Relaxed structures from a DFT study of these cases:
- a 2-atom Mo cluster on bare β-Si3N4(0001)
- a single Mo adatom on bare β-Si3N4(0001)
- a 3-atom Mo cluster on bare β-Si3N4(0001)
- a 4-atom Mo cluster on bare β-Si3N4(0001)
- a 5-atom Mo cluster on bare β-Si3N4(0001)
- a 6-atom Mo cluster on bare β-Si3N4(0001)

They can include metastable forms and reference structures, such as a clean host or a free molecule. Learned potentials proposed many of the starting structures, and made any amorphous part.

A slab (H18Mo4N60Si45, net moment 4 μB), relaxed in rev-vdW-DF2 with the first 60 atoms held:
127
Lattice="13.1581 0 0 -6.5791 11.3953 0 0 0 25.8" pbc="T T F"
H 10.907 0.976 2
H 6.859 1.36 2
H 1.971 1.461 2
H 4.328 4.775 2
H 0.28 5.159 2
H 8.55 5.26 2
H -2.251 8.573 2
H 6.859 8.957 2
H 1.971 9.058 2
H 4.547 1.866 2.36
H -0.658 2.726 2.36
H 9.269 3.005 2.36
H -2.032 5.664 2.36
H 5.922 6.525 2.36
H 2.69 6.803 2.36
H 4.547 9.463 2.36
H -0.657 10.323 2.36
H -3.889 10.601 2.36
N 8.772 0 3.197
Si 10.487 0.212 3.197
Si 7.731 1.379 3.197
Si 1.52 2.207 3.197
N -0.204 2.392 3.197
N 4.609 2.426 3.197
N 8.752 2.779 3.197
N 2.193 3.798 3.197
Si 3.908 4.011 3.197
Si 1.152 5.177 3.197
Si 8.099 6.006 3.197
N -1.97 6.225 3.197
N 6.376 6.19 3.197
N 2.173 6.577 3.197
N -4.386 7.597 3.197
Si -2.672 7.809 3.197
Si 7.731 8.975 3.197
Si 1.52 9.804 3.197
N -0.204 9.989 3.197
N 4.609 10.023 3.197
N -4.406 10.375 3.197
N 4.386 0 4.649
N 10.985 1.02 4.649
N 1.97 1.372 4.649
N 6.782 1.406 4.649
Si 5.059 1.591 4.649
Si -1.152 2.42 4.649
Si 9.251 3.586 4.649
N -2.193 3.798 4.649
N 4.406 4.818 4.649
N 0.203 5.205 4.649
N 8.549 5.171 4.649
Si -1.52 5.39 4.649
Si 5.427 6.218 4.649
Si 2.672 7.384 4.649
N 4.386 7.597 4.649
N -2.173 8.617 4.649
N 1.97 8.969 4.649
N 6.782 9.003 4.649
Si 5.059 9.188 4.649
Si -1.152 10.017 4.649
Si -3.908 11.183 4.649
N 6.401 6.172 6.05
Si 10.485 0.211 6.119
Si 7.738 1.398 6.082
Si 1.512 2.219 6.107
N -0.224 2.391 6.125
N 4.659 2.401 6.136
N 8.739 2.822 6.146
N 2.182 3.817 6.105
Si 3.909 3.966 6.093
Si 1.148 5.194 6.102
Si 8.138 6.022 6.112
N -1.895 6.221 6.145
N 2.142 6.629 6.131
N -4.352 7.613 6.116
Si -2.632 7.804 6.103
Si 7.749 8.988 6.107
Si 1.481 9.809 6.081
N -0.247 9.957 6.137
N 4.606 10.009 6.098
N -4.427 10.424 6.14
N 2.186 11.393 6.121
N 6.806 1.23 7.537
N 2.136 1.503 7.539
N 4.322 4.83 7.505
Si 5.442 6.121 7.451
N 6.762 8.866 7.506
Si 5.075 9.158 7.534
N 10.915 1.03 7.579
Si -1.175 2.408 7.619
N 0.27 5.178 7.646
N 8.608 5.28 7.583
Si 2.634 7.412 7.623
N -2.279 8.688 7.584
N 2.051 9.039 7.559
Si -3.973 11.234 7.648
Si 5.088 1.604 7.682
Si 9.205 3.658 7.668
N 10.956 3.802 7.71
Si -1.507 5.416 7.712
N 4.395 7.539 7.685
Si -1.152 10.029 7.698
N 4.345 0.008 7.777
Si 7.927 1.395 8.818
Si -2.819 7.635 8.819
Si 1.439 10.031 8.823
Si 1.486 5.219 8.86
N 6.353 6.098 8.911
N -0.142 2.19 8.976
N 4.572 9.941 8.973
N -4.946 10.579 9.001
Si 1.583 2.198 9.068
N 5.013 2.626 9.054
N 8.401 2.956 9.056
Si 4.093 4.071 9.124
N -2.005 6.26 9.082
N 2.351 6.616 9.126
Si 7.476 8.969 9.129
N -0.158 10.024 9.073
Si 10.788 0.229 9.161
Si 8.117 5.979 9.177
N 8.886 0.056 9.319
N 2.303 3.801 9.315
N 8.708 7.691 9.297
Mo 6.53 4.167 9.747
Mo 0.225 0.352 9.82
Mo 4.665 6.947 9.853
Mo 5.275 8.87 10.532

A slab (H18Mo4N60Si45), relaxed in PBEsol with the first 60 atoms held:
127
Lattice="13.1581 0 0 -6.5791 11.3953 0 0 0 25.8" pbc="T T F"
H 10.907 0.976 2
H 6.859 1.36 2
H 1.971 1.461 2
H 4.328 4.775 2
H 0.28 5.159 2
H 8.55 5.26 2
H -2.251 8.573 2
H 6.859 8.957 2
H 1.971 9.058 2
H 4.547 1.866 2.36
H -0.658 2.726 2.36
H 9.269 3.005 2.36
H -2.032 5.664 2.36
H 5.922 6.525 2.36
H 2.69 6.803 2.36
H 4.547 9.463 2.36
H -0.657 10.323 2.36
H -3.889 10.601 2.36
N 8.772 0 3.197
Si 10.487 0.212 3.197
Si 7.731 1.379 3.197
Si 1.52 2.207 3.197
N -0.204 2.392 3.197
N 4.609 2.426 3.197
N 8.752 2.779 3.197
N 2.193 3.798 3.197
Si 3.908 4.011 3.197
Si 1.152 5.177 3.197
Si 8.099 6.006 3.197
N -1.97 6.225 3.197
N 6.376 6.19 3.197
N 2.173 6.577 3.197
N -4.386 7.597 3.197
Si -2.672 7.809 3.197
Si 7.731 8.975 3.197
Si 1.52 9.804 3.197
N -0.204 9.989 3.197
N 4.609 10.023 3.197
N -4.406 10.375 3.197
N 4.386 0 4.649
N 10.985 1.02 4.649
N 1.97 1.372 4.649
N 6.782 1.406 4.649
Si 5.059 1.591 4.649
Si -1.152 2.42 4.649
Si 9.251 3.586 4.649
N -2.193 3.798 4.649
N 4.406 4.818 4.649
N 0.203 5.205 4.649
N 8.549 5.171 4.649
Si -1.52 5.39 4.649
Si 5.427 6.218 4.649
Si 2.672 7.384 4.649
N 4.386 7.597 4.649
N -2.173 8.617 4.649
N 1.97 8.969 4.649
N 6.782 9.003 4.649
Si 5.059 9.188 4.649
Si -1.152 10.017 4.649
Si -3.908 11.183 4.649
Si 10.477 0.205 6.08
Si 7.725 1.406 6.126
Si 1.518 2.22 6.08
N -0.213 2.353 6.11
N 4.598 2.405 6.087
N 8.776 2.779 6.087
Si 3.934 4.002 6.126
Si 1.163 5.213 6.088
Si 8.077 5.987 6.126
N -1.93 6.204 6.126
N 6.363 6.21 6.087
N 2.171 6.622 6.126
Si -2.646 7.782 6.088
Si 7.742 8.971 6.08
Si 1.482 9.796 6.088
N -0.242 9.964 6.127
N 4.648 10.034 6.11
N -4.435 10.403 6.11
N 2.203 3.825 6.158
N -4.369 7.575 6.157
N 2.165 11.391 6.157
N 10.87 1.069 7.547
N 2.069 1.447 7.546
N 6.797 8.88 7.547
Si 5.008 1.54 7.558
N 6.77 1.541 7.598
Si -1.132 2.387 7.637
Si 9.321 3.568 7.558
N -2.149 3.791 7.6
N 4.529 4.761 7.598
N 8.439 5.094 7.598
N 0.243 5.152 7.571
Si 5.409 6.288 7.558
N 4.372 7.638 7.599
N -2.24 8.61 7.571
N 1.997 9.03 7.571
Si 5.077 9.221 7.637
Si -3.946 11.182 7.637
N -2.222 11.362 7.599
Si -1.488 5.385 7.655
Si 2.66 7.415 7.654
Si -1.172 9.991 7.655
Mo 6.58 3.8 8.294
Si 1.366 2.397 8.776
Si 1.411 5.224 8.815
Si -2.762 7.561 8.815
Si -5.186 9.015 8.776
Si 1.348 10.005 8.815
Si 3.82 11.38 8.776
N 4.725 2.521 8.906
N 8.614 2.832 8.907
N 6.398 6.043 8.908
N -0.222 2.345 9.049
N 4.658 10.029 9.049
N -4.437 10.416 9.05
N -2.004 6.157 9.061
N 2.25 6.581 9.06
N -0.246 10.054 9.061
N 8.769 0.022 9.305
Si 7.619 1.45 9.281
N 2.215 3.79 9.302
Si 4.026 4.074 9.282
Si 8.093 5.872 9.283
N 8.753 7.583 9.303
Mo 5.866 2.64 10.65
Mo 7.938 3.762 10.65
Mo 5.927 4.996 10.65

A slab (H18Mo4N60Si45), relaxed in rev-vdW-DF2 with the first 60 atoms held:
127
Lattice="13.1581 0 0 -6.5791 11.3953 0 0 0 25.8" pbc="T T F"
H 10.907 0.976 2
H 6.859 1.36 2
H 1.971 1.461 2
H 4.328 4.775 2
H 0.28 5.159 2
H 8.55 5.26 2
H -2.251 8.573 2
H 6.859 8.957 2
H 1.971 9.058 2
H 4.547 1.866 2.36
H -0.658 2.726 2.36
H 9.269 3.005 2.36
H -2.032 5.664 2.36
H 5.922 6.525 2.36
H 2.69 6.803 2.36
H 4.547 9.463 2.36
H -0.657 10.323 2.36
H -3.889 10.601 2.36
N 8.772 0 3.197
Si 10.487 0.212 3.197
Si 7.731 1.379 3.197
Si 1.52 2.207 3.197
N -0.204 2.392 3.197
N 4.609 2.426 3.197
N 8.752 2.779 3.197
N 2.193 3.798 3.197
Si 3.908 4.011 3.197
Si 1.152 5.177 3.197
Si 8.099 6.006 3.197
N -1.97 6.225 3.197
N 6.376 6.19 3.197
N 2.173 6.577 3.197
N -4.386 7.597 3.197
Si -2.672 7.809 3.197
Si 7.731 8.975 3.197
Si 1.52 9.804 3.197
N -0.204 9.989 3.197
N 4.609 10.023 3.197
N -4.406 10.375 3.197
N 4.386 0 4.649
N 10.985 1.02 4.649
N 1.97 1.372 4.649
N 6.782 1.406 4.649
Si 5.059 1.591 4.649
Si -1.152 2.42 4.649
Si 9.251 3.586 4.649
N -2.193 3.798 4.649
N 4.406 4.818 4.649
N 0.203 5.205 4.649
N 8.549 5.171 4.649
Si -1.52 5.39 4.649
Si 5.427 6.218 4.649
Si 2.672 7.384 4.649
N 4.386 7.597 4.649
N -2.173 8.617 4.649
N 1.97 8.969 4.649
N 6.782 9.003 4.649
Si 5.059 9.188 4.649
Si -1.152 10.017 4.649
Si -3.908 11.183 4.649
Si 10.479 0.203 6.086
Si 7.725 1.406 6.132
Si 1.515 2.219 6.085
N -0.216 2.351 6.117
N 4.603 2.405 6.095
N 8.774 2.783 6.095
Si 3.935 4.002 6.132
Si 1.163 5.214 6.093
Si 8.077 5.987 6.131
N -1.93 6.202 6.132
N 6.359 6.206 6.095
N 2.172 6.623 6.131
Si -2.646 7.781 6.093
Si 7.742 8.974 6.086
Si 1.482 9.796 6.093
N -0.243 9.965 6.132
N 4.651 10.032 6.117
N -4.435 10.407 6.117
N 2.203 3.824 6.156
N -4.369 7.576 6.155
N 2.166 11.391 6.156
N 10.869 1.06 7.56
N 2.062 1.453 7.559
Si 5.008 1.539 7.572
N 6.773 1.53 7.611
Si -1.137 2.38 7.649
Si 9.322 3.569 7.571
N -2.148 3.79 7.609
N 4.517 4.765 7.611
N 8.447 5.101 7.61
N 0.245 5.155 7.58
Si 5.407 6.288 7.572
N 4.371 7.639 7.608
N -2.239 8.606 7.58
N 6.806 8.884 7.56
N 1.993 9.031 7.58
Si 5.086 9.22 7.649
Si -3.949 11.19 7.649
N -2.223 11.362 7.608
Si -1.484 5.386 7.665
Si 2.657 7.418 7.664
Si -1.174 9.987 7.664
Mo 6.58 3.8 8.317
Si 1.359 2.381 8.811
Si 1.389 5.236 8.849
Si -2.74 7.575 8.849
Si -5.197 9.029 8.811
Si 1.349 9.98 8.849
Si 3.838 11.382 8.811
N 4.713 2.514 8.926
N 8.625 2.825 8.926
N 6.399 6.058 8.927
N -0.234 2.336 9.069
N -1.992 6.16 9.077
N 2.241 6.59 9.076
N -0.25 10.042 9.077
N 4.671 10.024 9.069
N -4.439 10.43 9.069
N 8.776 0.006 9.317
Si 7.631 1.44 9.301
N 2.199 3.792 9.315
Si 4.012 4.068 9.302
Si 8.096 5.888 9.302
N 8.764 7.598 9.317
Mo 5.867 2.629 10.686
Mo 7.949 3.77 10.685
Mo 5.917 5.003 10.686

A slab (H18Mo5N60Si45, net moment 8 μB), relaxed in r2SCAN+rVV10 with the first 60 atoms held:
128
Lattice="13.1581 0 0 -6.5791 11.3953 0 0 0 25.8" pbc="T T F"
H 10.907 0.976 2
H 6.859 1.36 2
H 1.971 1.461 2
H 4.328 4.775 2
H 0.28 5.159 2
H 8.55 5.26 2
H -2.251 8.573 2
H 6.859 8.957 2
H 1.971 9.058 2
H 4.547 1.866 2.36
H -0.658 2.726 2.36
H 9.269 3.005 2.36
H -2.032 5.664 2.36
H 5.922 6.525 2.36
H 2.69 6.803 2.36
H 4.547 9.463 2.36
H -0.657 10.323 2.36
H -3.889 10.601 2.36
N 8.772 0 3.197
Si 10.487 0.212 3.197
Si 7.731 1.379 3.197
Si 1.52 2.207 3.197
N -0.204 2.392 3.197
N 4.609 2.426 3.197
N 8.752 2.779 3.197
N 2.193 3.798 3.197
Si 3.908 4.011 3.197
Si 1.152 5.177 3.197
Si 8.099 6.006 3.197
N -1.97 6.225 3.197
N 6.376 6.19 3.197
N 2.173 6.577 3.197
N -4.386 7.597 3.197
Si -2.672 7.809 3.197
Si 7.731 8.975 3.197
Si 1.52 9.804 3.197
N -0.204 9.989 3.197
N 4.609 10.023 3.197
N -4.406 10.375 3.197
N 4.386 0 4.649
N 10.985 1.02 4.649
N 1.97 1.372 4.649
N 6.782 1.406 4.649
Si 5.059 1.591 4.649
Si -1.152 2.42 4.649
Si 9.251 3.586 4.649
N -2.193 3.798 4.649
N 4.406 4.818 4.649
N 0.203 5.205 4.649
N 8.549 5.171 4.649
Si -1.52 5.39 4.649
Si 5.427 6.218 4.649
Si 2.672 7.384 4.649
N 4.386 7.597 4.649
N -2.173 8.617 4.649
N 1.97 8.969 4.649
N 6.782 9.003 4.649
Si 5.059 9.188 4.649
Si -1.152 10.017 4.649
Si -3.908 11.183 4.649
Si 10.502 0.184 6.076
Si 7.75 1.368 6.05
Si 1.485 2.21 6.072
N -0.247 2.357 6.122
N 4.65 2.427 6.109
N 8.723 2.805 6.118
N 2.17 3.796 6.101
Si 3.89 3.981 6.071
Si 1.146 5.192 6.125
Si 8.138 6.036 6.092
N -1.945 6.204 6.111
N 6.404 6.197 6.055
N 2.175 6.601 6.099
N -4.356 7.625 6.11
Si -2.631 7.805 6.129
Si 7.766 9.004 6.066
Si 1.484 9.787 6.12
N -0.232 9.979 6.106
N 4.662 10.008 6.126
N -4.417 10.431 6.118
N 2.208 11.375 6.117
N 6.797 1.211 7.49
N 2.039 1.463 7.539
N 4.334 4.858 7.463
Si 5.445 6.168 7.455
Si 2.686 7.419 7.537
N 6.837 8.904 7.541
N 4.371 0.063 7.645
N 10.883 1.019 7.571
Si 5.097 1.633 7.625
Si 9.187 3.639 7.62
N 10.917 3.764 7.642
N 0.238 5.192 7.606
Si -1.51 5.345 7.587
N 8.582 5.261 7.553
N -2.213 8.647 7.582
N 1.988 8.988 7.582
Si 5.139 9.207 7.636
Si -1.196 10.057 7.585
Si -3.924 11.231 7.643
Si -1.175 2.394 7.653
N 4.431 7.592 7.665
Si 7.935 1.335 8.717
Si 1.36 2.409 8.772
Si -5.151 9.04 8.776
Si 3.87 11.334 8.806
N -1.995 6.222 8.949
N -0.228 2.377 9.033
N 4.973 2.653 8.992
N 8.399 2.89 8.992
Si 3.974 4.04 9.023
N 6.31 6.088 8.973
N 2.348 6.536 8.978
N -0.208 10.001 8.97
N -4.425 10.448 9.036
Si 8.123 5.998 9.113
Si -2.575 7.843 9.132
N 4.675 9.966 9.061
N 2.23 3.782 9.23
Si 1.136 5.232 9.16
Si 1.477 9.665 9.16
N -4.378 7.625 9.262
N 2.222 11.377 9.262
Mo 6.607 4.108 9.638
Mo 4.356 6.45 9.83
Mo -0.84 6.551 10.555
Mo 1.322 7.378 10.61
Mo -0.525 8.85 10.594

A slab (H18Mo5N60Si45, net moment 6 μB), relaxed in r2SCAN+rVV10 with the first 60 atoms held:
128
Lattice="13.1581 0 0 -6.5791 11.3953 0 0 0 25.8" pbc="T T F"
H 10.907 0.976 2
H 6.859 1.36 2
H 1.971 1.461 2
H 4.328 4.775 2
H 0.28 5.159 2
H 8.55 5.26 2
H -2.251 8.573 2
H 6.859 8.957 2
H 1.971 9.058 2
H 4.547 1.866 2.36
H -0.658 2.726 2.36
H 9.269 3.005 2.36
H -2.032 5.664 2.36
H 5.922 6.525 2.36
H 2.69 6.803 2.36
H 4.547 9.463 2.36
H -0.657 10.323 2.36
H -3.889 10.601 2.36
N 8.772 0 3.197
Si 10.487 0.212 3.197
Si 7.731 1.379 3.197
Si 1.52 2.207 3.197
N -0.204 2.392 3.197
N 4.609 2.426 3.197
N 8.752 2.779 3.197
N 2.193 3.798 3.197
Si 3.908 4.011 3.197
Si 1.152 5.177 3.197
Si 8.099 6.006 3.197
N -1.97 6.225 3.197
N 6.376 6.19 3.197
N 2.173 6.577 3.197
N -4.386 7.597 3.197
Si -2.672 7.809 3.197
Si 7.731 8.975 3.197
Si 1.52 9.804 3.197
N -0.204 9.989 3.197
N 4.609 10.023 3.197
N -4.406 10.375 3.197
N 4.386 0 4.649
N 10.985 1.02 4.649
N 1.97 1.372 4.649
N 6.782 1.406 4.649
Si 5.059 1.591 4.649
Si -1.152 2.42 4.649
Si 9.251 3.586 4.649
N -2.193 3.798 4.649
N 4.406 4.818 4.649
N 0.203 5.205 4.649
N 8.549 5.171 4.649
Si -1.52 5.39 4.649
Si 5.427 6.218 4.649
Si 2.672 7.384 4.649
N 4.386 7.597 4.649
N -2.173 8.617 4.649
N 1.97 8.969 4.649
N 6.782 9.003 4.649
Si 5.059 9.188 4.649
Si -1.152 10.017 4.649
Si -3.908 11.183 4.649
Si 10.502 0.184 6.076
Si 7.75 1.368 6.051
Si 1.485 2.211 6.072
N -0.247 2.356 6.123
N 4.649 2.427 6.109
N 8.723 2.804 6.118
N 2.17 3.797 6.101
Si 3.89 3.981 6.071
Si 1.147 5.192 6.126
Si 8.138 6.036 6.092
N -1.945 6.204 6.111
N 6.405 6.197 6.055
N 2.175 6.601 6.1
N -4.356 7.624 6.109
Si -2.63 7.805 6.13
Si 7.767 9.003 6.066
Si 1.484 9.788 6.12
N -0.232 9.979 6.106
N 4.662 10.008 6.126
N -4.418 10.431 6.118
N 2.207 11.375 6.117
N 6.796 1.211 7.491
N 2.037 1.462 7.54
N 4.335 4.858 7.462
Si 5.445 6.167 7.453
Si 2.687 7.42 7.536
N 6.837 8.906 7.54
N 4.37 0.064 7.643
N 10.883 1.017 7.571
Si 5.096 1.634 7.626
Si 9.187 3.638 7.621
N 10.918 3.764 7.644
N 0.239 5.194 7.608
Si -1.509 5.345 7.587
N 8.584 5.26 7.553
N -2.213 8.649 7.583
N 1.987 8.988 7.581
Si 5.139 9.207 7.636
Si -1.196 10.059 7.585
Si -3.925 11.231 7.643
Si -1.175 2.393 7.654
N 4.431 7.591 7.664
Si 7.934 1.333 8.717
Si 1.36 2.41 8.772
Si -5.151 9.039 8.775
Si 3.869 11.333 8.805
N -1.987 6.225 8.95
N -0.228 2.375 9.034
N 4.97 2.654 8.992
N 8.399 2.888 8.992
Si 3.972 4.042 9.023
N 6.31 6.088 8.973
N 2.351 6.542 8.982
N -0.211 10.005 8.971
N -4.425 10.447 9.036
Si 8.121 5.997 9.114
Si -2.577 7.845 9.132
N 4.675 9.966 9.061
N 2.228 3.784 9.231
Si 1.133 5.233 9.165
Si 1.474 9.661 9.159
N -4.378 7.624 9.261
N 2.22 11.374 9.263
Mo 6.604 4.107 9.638
Mo 4.353 6.453 9.824
Mo -0.859 6.565 10.566
Mo 1.312 7.377 10.603
Mo -0.515 8.858 10.6

A slab (H18Mo5N60Si45), relaxed in r2SCAN+rVV10 with the first 60 atoms held:
128
Lattice="13.1581 0 0 -6.5791 11.3953 0 0 0 25.8" pbc="T T F"
H 10.907 0.976 2
H 6.859 1.36 2
H 1.971 1.461 2
H 4.328 4.775 2
H 0.28 5.159 2
H 8.55 5.26 2
H -2.251 8.573 2
H 6.859 8.957 2
H 1.971 9.058 2
H 4.547 1.866 2.36
H -0.658 2.726 2.36
H 9.269 3.005 2.36
H -2.032 5.664 2.36
H 5.922 6.525 2.36
H 2.69 6.803 2.36
H 4.547 9.463 2.36
H -0.657 10.323 2.36
H -3.889 10.601 2.36
N 8.772 0 3.197
Si 10.487 0.212 3.197
Si 7.731 1.379 3.197
Si 1.52 2.207 3.197
N -0.204 2.392 3.197
N 4.609 2.426 3.197
N 8.752 2.779 3.197
N 2.193 3.798 3.197
Si 3.908 4.011 3.197
Si 1.152 5.177 3.197
Si 8.099 6.006 3.197
N -1.97 6.225 3.197
N 6.376 6.19 3.197
N 2.173 6.577 3.197
N -4.386 7.597 3.197
Si -2.672 7.809 3.197
Si 7.731 8.975 3.197
Si 1.52 9.804 3.197
N -0.204 9.989 3.197
N 4.609 10.023 3.197
N -4.406 10.375 3.197
N 4.386 0 4.649
N 10.985 1.02 4.649
N 1.97 1.372 4.649
N 6.782 1.406 4.649
Si 5.059 1.591 4.649
Si -1.152 2.42 4.649
Si 9.251 3.586 4.649
N -2.193 3.798 4.649
N 4.406 4.818 4.649
N 0.203 5.205 4.649
N 8.549 5.171 4.649
Si -1.52 5.39 4.649
Si 5.427 6.218 4.649
Si 2.672 7.384 4.649
N 4.386 7.597 4.649
N -2.173 8.617 4.649
N 1.97 8.969 4.649
N 6.782 9.003 4.649
Si 5.059 9.188 4.649
Si -1.152 10.017 4.649
Si -3.908 11.183 4.649
Si 10.512 0.181 6.08
Si 7.749 1.38 6.072
Si 1.479 2.2 6.08
N -0.243 2.369 6.12
N 4.647 2.431 6.107
N 8.729 2.81 6.108
N 2.168 3.791 6.136
Si 3.9 3.995 6.072
Si 1.156 5.205 6.107
Si 8.089 6.021 6.072
N -1.98 6.201 6.09
N 6.36 6.155 6.108
N 2.199 6.58 6.089
N -4.38 7.623 6.138
Si -2.649 7.792 6.107
Si 7.745 9.014 6.08
Si 1.493 9.794 6.107
N -0.219 10.01 6.089
N 4.649 10.001 6.12
N -4.407 10.421 6.12
N 2.211 11.377 6.138
N 6.809 1.289 7.538
N 4.29 4.853 7.539
N 8.638 5.254 7.538
N 4.382 0.031 7.603
N 10.916 1.016 7.559
N 2 1.432 7.558
Si 5.091 1.612 7.629
Si -1.178 2.398 7.644
Si 9.216 3.604 7.629
N 10.94 3.779 7.603
Si -1.553 5.346 7.563
N 0.202 5.323 7.561
Si 5.429 6.18 7.629
Si 2.725 7.377 7.563
N 4.414 7.585 7.604
N -2.07 8.558 7.562
N 1.867 8.909 7.563
N 6.82 8.946 7.559
Si 5.091 9.176 7.644
Si -1.173 10.067 7.562
Si -3.913 11.216 7.644
Mo 0.001 7.596 8.396
Si 7.967 1.444 8.772
Si 1.353 2.396 8.803
Si 3.843 3.774 8.772
Si 7.926 6.18 8.772
Si -5.179 9.025 8.803
Si 3.826 11.369 8.803
N -1.828 6.326 8.931
N 2.016 6.647 8.932
N -0.188 9.82 8.93
N -0.236 2.442 9.033
N 4.678 2.43 9.029
N 8.715 2.838 9.029
N 6.344 6.129 9.029
N 4.579 9.969 9.033
N -4.345 10.378 9.033
Si 1.066 5.232 9.216
Si -2.578 7.854 9.219
Si 1.51 9.707 9.217
N 8.757 0.012 9.26
N 2.208 3.804 9.262
N 8.772 7.58 9.259
Mo -0.619 6.213 10.717
Mo 1.518 7.759 10.71
Mo -0.893 8.829 10.717
Mo -0.002 7.601 12.521

A slab (H18Mo5N60Si45, net moment 6 μB), relaxed in PBEsol with the first 60 atoms held:
128
Lattice="13.1581 0 0 -6.5791 11.3953 0 0 0 25.8" pbc="T T F"
H 10.907 0.976 2
H 6.859 1.36 2
H 1.971 1.461 2
H 4.328 4.775 2
H 0.28 5.159 2
H 8.55 5.26 2
H -2.251 8.573 2
H 6.859 8.957 2
H 1.971 9.058 2
H 4.547 1.866 2.36
H -0.658 2.726 2.36
H 9.269 3.005 2.36
H -2.032 5.664 2.36
H 5.922 6.525 2.36
H 2.69 6.803 2.36
H 4.547 9.463 2.36
H -0.657 10.323 2.36
H -3.889 10.601 2.36
N 8.772 0 3.197
Si 10.487 0.212 3.197
Si 7.731 1.379 3.197
Si 1.52 2.207 3.197
N -0.204 2.392 3.197
N 4.609 2.426 3.197
N 8.752 2.779 3.197
N 2.193 3.798 3.197
Si 3.908 4.011 3.197
Si 1.152 5.177 3.197
Si 8.099 6.006 3.197
N -1.97 6.225 3.197
N 6.376 6.19 3.197
N 2.173 6.577 3.197
N -4.386 7.597 3.197
Si -2.672 7.809 3.197
Si 7.731 8.975 3.197
Si 1.52 9.804 3.197
N -0.204 9.989 3.197
N 4.609 10.023 3.197
N -4.406 10.375 3.197
N 4.386 0 4.649
N 10.985 1.02 4.649
N 1.97 1.372 4.649
N 6.782 1.406 4.649
Si 5.059 1.591 4.649
Si -1.152 2.42 4.649
Si 9.251 3.586 4.649
N -2.193 3.798 4.649
N 4.406 4.818 4.649
N 0.203 5.205 4.649
N 8.549 5.171 4.649
Si -1.52 5.39 4.649
Si 5.427 6.218 4.649
Si 2.672 7.384 4.649
N 4.386 7.597 4.649
N -2.173 8.617 4.649
N 1.97 8.969 4.649
N 6.782 9.003 4.649
Si 5.059 9.188 4.649
Si -1.152 10.017 4.649
Si -3.908 11.183 4.649
Si 10.502 0.188 6.085
Si 7.747 1.365 6.06
Si 1.485 2.205 6.081
N -0.249 2.355 6.131
N 4.647 2.428 6.113
N 8.719 2.804 6.125
N 2.166 3.794 6.11
Si 3.886 3.983 6.072
Si 1.14 5.189 6.135
Si 8.149 6.039 6.097
N -1.945 6.206 6.118
N 6.412 6.201 6.057
N 2.175 6.598 6.103
N -4.352 7.63 6.119
Si -2.626 7.813 6.141
Si 7.764 9.004 6.074
Si 1.486 9.785 6.127
N -0.231 9.978 6.112
N 4.664 10.007 6.135
N -4.42 10.434 6.126
N 2.208 11.374 6.133
N 6.786 1.192 7.496
N 4.332 4.865 7.462
Si 5.457 6.165 7.462
Si 2.688 7.415 7.541
N 10.873 1.029 7.583
N 2.047 1.462 7.552
Si 5.09 1.642 7.633
Si 9.175 3.634 7.633
N 0.239 5.194 7.624
Si -1.513 5.346 7.598
N 8.591 5.266 7.565
N -2.211 8.654 7.6
N 6.835 8.896 7.553
N 1.991 8.986 7.593
Si -1.187 10.066 7.6
N 4.37 0.068 7.662
Si -1.172 2.399 7.666
N 10.91 3.764 7.659
N 4.435 7.591 7.694
Si 5.137 9.216 7.654
Si -3.926 11.221 7.658
Si 7.918 1.333 8.737
Si 1.36 2.422 8.78
Si -5.137 9.025 8.785
Si 3.856 11.334 8.816
N 4.999 2.68 9.001
N 8.359 2.909 9.013
Si 3.975 4.071 9.04
N 6.294 6.088 9.008
N -1.972 6.227 8.976
N 2.386 6.526 8.997
N -0.208 10.005 8.998
N -0.233 2.392 9.061
Si 8.129 5.977 9.138
N 4.669 9.964 9.091
N -4.414 10.441 9.065
Si 1.119 5.234 9.2
Si -2.561 7.858 9.166
Si 1.486 9.644 9.187
N 2.233 3.789 9.263
N -4.369 7.612 9.298
N 2.211 11.375 9.297
Mo 6.573 4.106 9.63
Mo 4.345 6.472 9.779
Mo -0.827 6.561 10.567
Mo 1.345 7.387 10.6
Mo -0.491 8.851 10.612
